Relaxed structures from a DFT study of these cases:
- a 2-atom Sn cluster on bare TiN(111), ending in Ti
- a single Sn adatom on bare TiN(111), ending in Ti
- a 3-atom Sn cluster on bare TiN(111), ending in Ti
- a 4-atom Sn cluster on bare TiN(111), ending in Ti

They can include metastable forms and reference structures, such as a clean host or a free molecule. Learned potentials proposed many of the starting structures, and made any amorphous part.

A slab (N36O12Sn4Ti48, net moment 1.8 μB), relaxed in PBEsol with the first 48 atoms held:
100
Lattice="10.3475 0 0 -5.1737 8.9612 0 0 0 26.7" pbc="T T F"
O 1.725 0 2
O 6.898 0 2
O -0.862 1.494 2
O 4.311 1.494 2
O 1.725 2.987 2
O 6.898 2.987 2
O -0.862 4.481 2
O 4.311 4.481 2
O -3.449 5.974 2
O 1.725 5.974 2
O -0.862 7.468 2
O 4.311 7.468 2
Ti 3.449 0 2.95
Ti 8.623 0 2.95
Ti 0.862 1.494 2.95
Ti 6.036 1.494 2.95
Ti -1.725 2.987 2.95
Ti 3.449 2.987 2.95
Ti 0.862 4.481 2.95
Ti 6.036 4.481 2.95
Ti -1.725 5.974 2.95
Ti 3.449 5.974 2.95
Ti -4.312 7.468 2.95
Ti 0.862 7.468 2.95
N 0 0 4.17
N 5.174 0 4.17
N 2.587 1.494 4.17
N 7.761 1.494 4.17
N 0 2.987 4.17
N 5.174 2.987 4.17
N -2.587 4.481 4.17
N 2.587 4.481 4.17
N 0 5.974 4.17
N 5.174 5.974 4.17
N -2.587 7.468 4.17
N 2.587 7.468 4.17
Ti 1.725 0 5.389
Ti 6.898 0 5.389
Ti -0.862 1.494 5.389
Ti 4.311 1.494 5.389
Ti 1.725 2.987 5.389
Ti 6.898 2.987 5.389
Ti -0.862 4.481 5.389
Ti 4.311 4.481 5.389
Ti -3.449 5.974 5.389
Ti 1.725 5.974 5.389
Ti -0.862 7.468 5.389
Ti 4.311 7.468 5.389
N 3.455 0.006 6.615
N 8.614 0.002 6.615
N 0.868 1.495 6.604
N 6.036 1.494 6.618
N 3.459 2.991 6.613
N 8.621 2.976 6.613
N 0.862 4.481 6.606
N 6.039 4.472 6.615
N -1.726 5.968 6.605
N 3.445 5.978 6.605
N -4.311 7.468 6.604
N 0.854 7.475 6.613
Ti 10.341 0 7.823
Ti 2.607 1.504 7.836
Ti 0.002 2.993 7.829
Ti 2.58 4.479 7.829
Ti 7.759 4.457 7.836
Ti 0.004 5.969 7.829
Ti 5.177 5.968 7.823
Ti -2.584 7.473 7.823
Ti 2.567 7.48 7.836
Ti 5.167 0.008 7.862
Ti 7.757 1.484 7.862
Ti 5.183 2.989 7.862
N 1.734 0.005 9.026
N 6.897 5.963 9.026
N 4.303 7.474 9.026
N 4.312 1.497 9.096
N 9.468 1.486 9.073
N 1.744 3.014 9.054
N 6.901 2.985 9.096
N -0.849 4.451 9.054
N 4.326 4.47 9.073
N 1.692 5.978 9.054
N -0.861 7.486 9.073
N 1.721 8.96 9.096
Ti 0.872 1.499 10.07
Ti -1.725 5.963 10.07
Ti 3.44 5.981 10.07
Ti -4.311 7.468 10.116
Ti 6.036 1.494 10.176
Ti -1.721 2.98 10.164
Ti 3.454 2.994 10.164
Ti 0.862 4.481 10.151
Ti 6.048 4.524 10.199
Ti 0.854 7.468 10.164
Ti 3.481 8.93 10.199
Ti -1.768 8.95 10.198
Sn 0.816 0.374 12.453
Sn 4.443 6.493 12.453
Sn -2.67 6.574 12.453
Sn -4.311 7.468 14.669

A slab (N36O12Sn4Ti48, net moment 1.5 μB), relaxed in PBEsol with the first 48 atoms held:
100
Lattice="10.3475 0 0 -5.1737 8.9612 0 0 0 26.7" pbc="T T F"
O 1.725 0 2
O 6.898 0 2
O -0.862 1.494 2
O 4.311 1.494 2
O 1.725 2.987 2
O 6.898 2.987 2
O -0.862 4.481 2
O 4.311 4.481 2
O -3.449 5.974 2
O 1.725 5.974 2
O -0.862 7.468 2
O 4.311 7.468 2
Ti 3.449 0 2.95
Ti 8.623 0 2.95
Ti 0.862 1.494 2.95
Ti 6.036 1.494 2.95
Ti -1.725 2.987 2.95
Ti 3.449 2.987 2.95
Ti 0.862 4.481 2.95
Ti 6.036 4.481 2.95
Ti -1.725 5.974 2.95
Ti 3.449 5.974 2.95
Ti -4.312 7.468 2.95
Ti 0.862 7.468 2.95
N 0 0 4.17
N 5.174 0 4.17
N 2.587 1.494 4.17
N 7.761 1.494 4.17
N 0 2.987 4.17
N 5.174 2.987 4.17
N -2.587 4.481 4.17
N 2.587 4.481 4.17
N 0 5.974 4.17
N 5.174 5.974 4.17
N -2.587 7.468 4.17
N 2.587 7.468 4.17
Ti 1.725 0 5.389
Ti 6.898 0 5.389
Ti -0.862 1.494 5.389
Ti 4.311 1.494 5.389
Ti 1.725 2.987 5.389
Ti 6.898 2.987 5.389
Ti -0.862 4.481 5.389
Ti 4.311 4.481 5.389
Ti -3.449 5.974 5.389
Ti 1.725 5.974 5.389
Ti -0.862 7.468 5.389
Ti 4.311 7.468 5.389
N 3.448 0.007 6.612
N 0.857 1.489 6.613
N 6.034 1.49 6.604
N -1.721 2.987 6.604
N 3.439 2.987 6.61
N 0.857 4.485 6.612
N 6.034 4.484 6.604
N -1.72 5.983 6.609
N 3.448 5.967 6.613
N -4.305 7.465 6.612
N 0.869 7.47 6.612
N 3.454 8.953 6.609
Ti 2.568 1.489 7.842
Ti 7.761 1.492 7.821
Ti 0.002 2.987 7.837
Ti 5.172 2.986 7.82
Ti -2.586 4.481 7.82
Ti 2.568 4.484 7.842
Ti 0.012 5.988 7.841
Ti 5.172 5.976 7.837
Ti 2.593 7.449 7.841
Ti -2.581 7.485 7.841
Ti -5.161 8.946 7.842
Ti -0.001 8.959 7.838
N -0.853 1.481 9.045
N 4.298 1.491 9.046
N 6.898 2.987 9.029
N -0.853 4.492 9.045
N 4.296 4.482 9.045
N -3.443 5.988 9.045
N 1.729 8.948 9.046
N 1.724 -0.001 9.094
N 1.686 2.987 9.08
N 1.724 5.974 9.093
N 4.33 7.434 9.08
N -0.843 7.501 9.08
Ti 6.042 1.503 10.123
Ti 3.441 2.986 10.112
Ti 8.614 2.987 10.119
Ti 6.04 4.473 10.118
Ti -1.72 5.982 10.112
Ti 3.453 8.953 10.113
Ti 3.456 0.029 10.174
Ti 0.833 1.485 10.174
Ti 0.833 4.489 10.173
Ti 3.456 5.945 10.174
Ti -4.29 7.446 10.173
Ti 0.884 7.489 10.174
Sn 7.896 1.281 12.39
Sn 4.919 3.001 12.389
Sn -2.469 4.691 12.388
Sn 6.894 2.983 14.526

A slab (N36O12Sn4Ti48, net moment 4.2 μB), relaxed in r2SCAN+rVV10 with the first 48 atoms held:
100
Lattice="10.3475 0 0 -5.1737 8.9612 0 0 0 26.7" pbc="T T F"
O 1.725 0 2
O 6.898 0 2
O -0.862 1.494 2
O 4.311 1.494 2
O 1.725 2.987 2
O 6.898 2.987 2
O -0.862 4.481 2
O 4.311 4.481 2
O -3.449 5.974 2
O 1.725 5.974 2
O -0.862 7.468 2
O 4.311 7.468 2
Ti 3.449 0 2.95
Ti 8.623 0 2.95
Ti 0.862 1.494 2.95
Ti 6.036 1.494 2.95
Ti -1.725 2.987 2.95
Ti 3.449 2.987 2.95
Ti 0.862 4.481 2.95
Ti 6.036 4.481 2.95
Ti -1.725 5.974 2.95
Ti 3.449 5.974 2.95
Ti -4.312 7.468 2.95
Ti 0.862 7.468 2.95
N 0 0 4.17
N 5.174 0 4.17
N 2.587 1.494 4.17
N 7.761 1.494 4.17
N 0 2.987 4.17
N 5.174 2.987 4.17
N -2.587 4.481 4.17
N 2.587 4.481 4.17
N 0 5.974 4.17
N 5.174 5.974 4.17
N -2.587 7.468 4.17
N 2.587 7.468 4.17
Ti 1.725 0 5.389
Ti 6.898 0 5.389
Ti -0.862 1.494 5.389
Ti 4.311 1.494 5.389
Ti 1.725 2.987 5.389
Ti 6.898 2.987 5.389
Ti -0.862 4.481 5.389
Ti 4.311 4.481 5.389
Ti -3.449 5.974 5.389
Ti 1.725 5.974 5.389
Ti -0.862 7.468 5.389
Ti 4.311 7.468 5.389
N 8.624 0.004 6.629
N 0.86 1.493 6.624
N 6.038 1.489 6.629
N 3.453 2.981 6.62
N 8.619 2.989 6.629
N 0.862 4.479 6.619
N 6.039 4.484 6.629
N -1.729 5.974 6.627
N 3.45 5.977 6.622
N -4.312 7.472 6.63
N 0.865 7.464 6.621
N -1.723 8.956 6.626
Ti 2.596 4.481 7.842
Ti -0.002 0.011 7.874
Ti 2.583 1.484 7.86
Ti 7.764 1.5 7.874
Ti -0.002 2.983 7.865
Ti 5.189 2.989 7.856
Ti 7.758 4.482 7.877
Ti -0.006 5.97 7.858
Ti 5.175 5.978 7.871
Ti -2.589 7.461 7.872
Ti 2.591 7.469 7.862
Ti 0.003 8.95 7.865
N 6.907 0.016 9.074
N -0.856 1.509 9.095
N 4.323 1.474 9.058
N 1.732 2.972 9.062
N 6.895 2.984 9.102
N -0.886 4.479 9.086
N 4.325 4.494 9.062
N 1.724 5.974 9.075
N 6.882 5.973 9.104
N -0.874 7.449 9.07
N 4.323 7.48 9.089
N -3.451 8.959 9.095
Ti 3.458 2.993 10.137
Ti 8.617 0 10.2
Ti 0.893 1.499 10.228
Ti 6.019 1.471 10.242
Ti -1.722 2.989 10.228
Ti 0.859 4.466 10.164
Ti 6.007 4.478 10.229
Ti -1.712 5.976 10.213
Ti 3.439 5.977 10.21
Ti -4.319 7.484 10.237
Ti 0.852 7.477 10.186
Ti -1.712 8.955 10.211
Sn 3.194 1.454 12.53
Sn 2.699 4.388 12.508
Sn 0.088 5.948 12.533
Sn 2.588 7.707 12.525

A slab (N36O12Sn4Ti48, net moment 2.2 μB), relaxed in RPBE with the first 48 atoms held:
100
Lattice="10.3475 0 0 -5.1737 8.9612 0 0 0 26.7" pbc="T T F"
O 1.725 0 2
O 6.898 0 2
O -0.862 1.494 2
O 4.311 1.494 2
O 1.725 2.987 2
O 6.898 2.987 2
O -0.862 4.481 2
O 4.311 4.481 2
O -3.449 5.974 2
O 1.725 5.974 2
O -0.862 7.468 2
O 4.311 7.468 2
Ti 3.449 0 2.95
Ti 8.623 0 2.95
Ti 0.862 1.494 2.95
Ti 6.036 1.494 2.95
Ti -1.725 2.987 2.95
Ti 3.449 2.987 2.95
Ti 0.862 4.481 2.95
Ti 6.036 4.481 2.95
Ti -1.725 5.974 2.95
Ti 3.449 5.974 2.95
Ti -4.312 7.468 2.95
Ti 0.862 7.468 2.95
N 0 0 4.17
N 5.174 0 4.17
N 2.587 1.494 4.17
N 7.761 1.494 4.17
N 0 2.987 4.17
N 5.174 2.987 4.17
N -2.587 4.481 4.17
N 2.587 4.481 4.17
N 0 5.974 4.17
N 5.174 5.974 4.17
N -2.587 7.468 4.17
N 2.587 7.468 4.17
Ti 1.725 0 5.389
Ti 6.898 0 5.389
Ti -0.862 1.494 5.389
Ti 4.311 1.494 5.389
Ti 1.725 2.987 5.389
Ti 6.898 2.987 5.389
Ti -0.862 4.481 5.389
Ti 4.311 4.481 5.389
Ti -3.449 5.974 5.389
Ti 1.725 5.974 5.389
Ti -0.862 7.468 5.389
Ti 4.311 7.468 5.389
N 8.623 0.005 6.662
N 0.861 1.494 6.658
N 6.038 1.49 6.663
N -1.727 2.99 6.661
N 3.454 2.983 6.654
N 0.864 4.479 6.654
N 6.036 4.483 6.661
N -1.729 5.973 6.659
N 3.45 5.976 6.658
N -4.314 7.473 6.663
N 0.865 7.463 6.654
N -1.724 8.956 6.658
Ti -0.004 0.015 7.928
Ti 2.585 1.484 7.915
Ti 7.765 1.501 7.928
Ti -0.001 2.98 7.918
Ti 5.189 2.988 7.912
Ti 2.597 4.479 7.9
Ti 7.755 4.485 7.932
Ti -0.004 5.97 7.911
Ti 5.176 5.976 7.925
Ti -2.591 7.459 7.923
Ti 2.589 7.469 7.916
Ti 0.003 8.95 7.915
N 4.325 1.475 9.137
N 1.729 2.971 9.145
N 4.326 4.491 9.149
N -0.871 7.447 9.147
N 6.904 0.014 9.154
N -0.855 1.515 9.181
N 6.896 2.987 9.188
N -0.879 4.478 9.16
N 1.723 5.973 9.152
N 6.877 5.976 9.188
N 4.322 7.477 9.165
N -3.457 8.96 9.175
Ti 3.458 2.984 10.247
Ti 8.621 0.004 10.284
Ti 0.896 1.501 10.329
Ti 6.023 1.47 10.33
Ti -1.721 2.999 10.314
Ti 0.865 4.472 10.27
Ti 6.008 4.481 10.32
Ti -1.716 5.97 10.296
Ti 3.433 5.977 10.312
Ti 0.856 7.471 10.29
Ti 6.022 7.486 10.328
Ti -1.712 8.951 10.291
Sn 3.237 1.375 12.697
Sn 2.723 4.359 12.685
Sn 0.042 5.929 12.704
Sn 2.616 7.735 12.689

A slab (N36O12Sn4Ti48, net moment 5 μB), relaxed in r2SCAN+rVV10 with the first 48 atoms held:
100
Lattice="10.3475 0 0 -5.1737 8.9612 0 0 0 26.7" pbc="T T F"
O 1.725 0 2
O 6.898 0 2
O -0.862 1.494 2
O 4.311 1.494 2
O 1.725 2.987 2
O 6.898 2.987 2
O -0.862 4.481 2
O 4.311 4.481 2
O -3.449 5.974 2
O 1.725 5.974 2
O -0.862 7.468 2
O 4.311 7.468 2
Ti 3.449 0 2.95
Ti 8.623 0 2.95
Ti 0.862 1.494 2.95
Ti 6.036 1.494 2.95
Ti -1.725 2.987 2.95
Ti 3.449 2.987 2.95
Ti 0.862 4.481 2.95
Ti 6.036 4.481 2.95
Ti -1.725 5.974 2.95
Ti 3.449 5.974 2.95
Ti -4.312 7.468 2.95
Ti 0.862 7.468 2.95
N 0 0 4.17
N 5.174 0 4.17
N 2.587 1.494 4.17
N 7.761 1.494 4.17
N 0 2.987 4.17
N 5.174 2.987 4.17
N -2.587 4.481 4.17
N 2.587 4.481 4.17
N 0 5.974 4.17
N 5.174 5.974 4.17
N -2.587 7.468 4.17
N 2.587 7.468 4.17
Ti 1.725 0 5.389
Ti 6.898 0 5.389
Ti -0.862 1.494 5.389
Ti 4.311 1.494 5.389
Ti 1.725 2.987 5.389
Ti 6.898 2.987 5.389
Ti -0.862 4.481 5.389
Ti 4.311 4.481 5.389
Ti -3.449 5.974 5.389
Ti 1.725 5.974 5.389
Ti -0.862 7.468 5.389
Ti 4.311 7.468 5.389
N 3.454 0.005 6.628
N 8.616 0.002 6.628
N 0.867 1.495 6.622
N 6.036 1.494 6.638
N 3.456 2.99 6.629
N 8.621 2.98 6.629
N 0.862 4.481 6.622
N 6.038 4.474 6.628
N -1.726 5.97 6.622
N 3.446 5.978 6.622
N -4.312 7.468 6.62
N 0.857 7.473 6.629
Ti 10.34 0.001 7.849
Ti 5.177 5.968 7.849
Ti -2.583 7.474 7.849
Ti 5.167 0.002 7.888
Ti 2.604 1.499 7.859
Ti 7.763 1.487 7.888
Ti -0.003 2.993 7.857
Ti 5.178 2.992 7.888
Ti 2.583 4.475 7.857
Ti 7.756 4.463 7.859
Ti 0.007 5.973 7.857
Ti 2.574 7.48 7.859
N 1.734 0.005 9.057
N 4.31 1.495 9.112
N 9.466 1.49 9.101
N 1.741 3.009 9.069
N 6.9 2.987 9.111
N -0.851 4.455 9.069
N 4.324 4.466 9.101
N 1.697 5.978 9.069
N 6.898 5.964 9.057
N -0.856 7.486 9.101
N 4.303 7.473 9.057
N 1.724 8.959 9.111
Ti 0.87 1.501 10.125
Ti -1.722 5.964 10.125
Ti 3.439 5.978 10.125
Ti 6.036 1.494 10.24
Ti -1.72 2.989 10.229
Ti 3.446 2.99 10.23
Ti 0.862 4.481 10.217
Ti -4.311 7.468 10.167
Ti 0.862 7.463 10.23
Ti 6.048 4.52 10.254
Ti 3.477 8.932 10.254
Ti -1.765 8.952 10.254
Sn 0.814 0.384 12.517
Sn 4.436 6.488 12.517
Sn -2.662 6.572 12.517
Sn -4.311 7.469 14.735

A slab (N36O12Sn4Ti48, net moment 3.2 μB), relaxed in RPBE with the first 48 atoms held:
100
Lattice="10.3475 0 0 -5.1737 8.9612 0 0 0 26.7" pbc="T T F"
O 1.725 0 2
O 6.898 0 2
O -0.862 1.494 2
O 4.311 1.494 2
O 1.725 2.987 2
O 6.898 2.987 2
O -0.862 4.481 2
O 4.311 4.481 2
O -3.449 5.974 2
O 1.725 5.974 2
O -0.862 7.468 2
O 4.311 7.468 2
Ti 3.449 0 2.95
Ti 8.623 0 2.95
Ti 0.862 1.494 2.95
Ti 6.036 1.494 2.95
Ti -1.725 2.987 2.95
Ti 3.449 2.987 2.95
Ti 0.862 4.481 2.95
Ti 6.036 4.481 2.95
Ti -1.725 5.974 2.95
Ti 3.449 5.974 2.95
Ti -4.312 7.468 2.95
Ti 0.862 7.468 2.95
N 0 0 4.17
N 5.174 0 4.17
N 2.587 1.494 4.17
N 7.761 1.494 4.17
N 0 2.987 4.17
N 5.174 2.987 4.17
N -2.587 4.481 4.17
N 2.587 4.481 4.17
N 0 5.974 4.17
N 5.174 5.974 4.17
N -2.587 7.468 4.17
N 2.587 7.468 4.17
Ti 1.725 0 5.389
Ti 6.898 0 5.389
Ti -0.862 1.494 5.389
Ti 4.311 1.494 5.389
Ti 1.725 2.987 5.389
Ti 6.898 2.987 5.389
Ti -0.862 4.481 5.389
Ti 4.311 4.481 5.389
Ti -3.449 5.974 5.389
Ti 1.725 5.974 5.389
Ti -0.862 7.468 5.389
Ti 4.311 7.468 5.389
N 3.453 0.005 6.663
N 8.617 0.002 6.663
N 0.867 1.494 6.654
N 6.036 1.494 6.669
N 3.457 2.989 6.661
N 8.621 2.979 6.661
N 0.862 4.481 6.653
N 6.038 4.475 6.663
N -1.727 5.971 6.654
N 3.447 5.978 6.654
N -4.312 7.468 6.653
N 0.856 7.474 6.661
Ti 5.167 0.004 7.941
Ti 10.342 -0.001 7.905
Ti 2.603 1.501 7.916
Ti 7.761 1.485 7.941
Ti 0.001 2.993 7.909
Ti 5.18 2.992 7.941
Ti 2.581 4.478 7.909
Ti 7.758 4.463 7.915
Ti 0.005 5.971 7.908
Ti 5.177 5.97 7.905
Ti -2.585 7.473 7.905
Ti 2.573 7.479 7.915
N 1.734 0.001 9.139
N 6.895 5.965 9.138
N 4.306 7.476 9.139
N 4.311 1.497 9.193
N 9.468 1.49 9.176
N 1.741 3.011 9.153
N 6.9 2.985 9.192
N -0.849 4.454 9.151
N 4.323 4.468 9.176
N 1.694 5.976 9.152
N -0.857 7.485 9.175
N 1.722 8.96 9.193
Ti 0.872 1.498 10.221
Ti -1.725 5.963 10.219
Ti 3.44 5.981 10.22
Ti 6.036 1.494 10.325
Ti -1.721 2.983 10.317
Ti 3.452 2.994 10.32
Ti 0.862 4.481 10.306
Ti -4.311 7.467 10.284
Ti 0.855 7.467 10.318
Ti 6.047 4.519 10.352
Ti 3.477 8.933 10.353
Ti -1.762 8.951 10.352
Sn 0.824 0.427 12.681
Sn -2.619 6.542 12.68
Sn 4.397 6.459 12.679
Sn 6.037 7.463 14.93
